Relaxed point defects in Ga2InAlO6 (Cm)

Each is one defect in a periodic cell, named by the atoms that it adds and removes. Nearby atoms may have rearranged, and its site needn't be the most stable one. Unless it was free, the lattice is the bulk crystal's, which may come from another functional.

One O vacancy (Al10Ga20In10O59), relaxed in r2SCAN:
99
Lattice="4.849 -7.7249 5.751 4.849 7.7249 5.751 6.9887 0 23.0235" pbc="T T T"
O 1.447 0 3.381
Al 3.32 -3.091 3.952
Al 3.32 3.091 3.952
O 3.066 -1.543 5.032
O 3.066 1.543 5.032
Ga 3.296 -1.544 6.864
Ga 3.296 1.544 6.864
O 4.267 0 7.15
O 4.275 -3.082 7.151
O 4.275 3.082 7.151
In 6.325 -3.111 7.593
In 6.321 0 7.587
In 6.325 3.111 7.593
O 6.295 -4.685 9.092
O 6.294 -1.551 9.132
O 6.294 1.551 9.132
O 6.295 4.685 9.092
Al 8.195 -1.534 9.719
Al 8.195 1.534 9.719
O 3.865 0 10.01
Ga 4.841 -1.548 10.307
Ga 4.841 1.548 10.307
O 7.904 -3.091 10.798
O 7.899 0 10.812
O 7.904 3.091 10.798
O 5.48 -1.546 12.016
O 5.48 1.546 12.016
Ga 8.166 -3.094 12.624
Ga 8.154 0 12.634
Ga 8.166 3.094 12.624
O 9.124 -1.545 12.924
O 9.124 1.545 12.924
In 5.006 0 13.364
O 7.019 -6.185 14.127
O 7.032 -3.097 14.122
O 7.028 0 14.133
O 7.032 3.097 14.122
O 7.019 6.185 14.127
Al 6.846 -4.631 15.48
Al 6.839 -1.544 15.494
Al 6.839 1.544 15.494
Al 6.846 4.631 15.48
O 8.722 -4.626 15.763
O 8.705 -1.539 15.772
O 8.705 1.539 15.772
O 8.722 4.626 15.763
Ga 9.705 -3.072 16.045
Ga 9.705 3.072 16.045
Ga 9.691 0 16.065
O 6.56 -3.094 16.57
O 6.55 0 16.58
O 6.56 3.094 16.57
O 10.327 -3.063 17.766
O 10.316 0 17.787
O 10.327 3.063 17.766
Ga 6.806 0 18.406
O 7.8 -4.62 18.681
O 7.771 -1.546 18.684
O 7.771 1.546 18.684
O 7.8 4.62 18.681
In 9.854 -4.624 19.096
In 9.812 -1.532 19.141
In 9.812 1.532 19.141
In 9.854 4.624 19.096
O 9.795 -6.172 20.653
O 9.791 -3.093 20.653
O 9.775 0 20.735
O 9.791 3.093 20.653
O 9.795 6.172 20.653
Al 11.69 0 21.23
O 7.359 -1.52 21.539
O 7.359 1.52 21.539
Ga 8.305 -3.088 21.791
Ga 8.305 3.088 21.791
Ga 8.368 0 22.055
O 11.413 -1.543 22.333
O 11.413 1.543 22.333
O 8.948 -3.08 23.503
O 8.948 3.08 23.503
Ga 11.659 -4.636 24.141
Ga 11.718 -1.553 24.147
Ga 11.718 1.553 24.147
Ga 11.659 4.636 24.141
O 12.666 0 24.423
In 8.496 -1.455 24.739
In 8.496 1.455 24.739
O 10.514 -4.626 25.626
O 10.507 -1.508 25.575
O 10.507 1.508 25.575
O 10.514 4.626 25.626
Al 10.328 0 26.97
O 12.188 -3.084 27.248
O 12.188 3.084 27.248
O 12.204 0 27.254
Ga 13.174 -1.548 27.566
Ga 13.174 1.548 27.566
O 13.796 -1.556 29.28
O 13.796 1.556 29.28
O 15.351 0 31.385
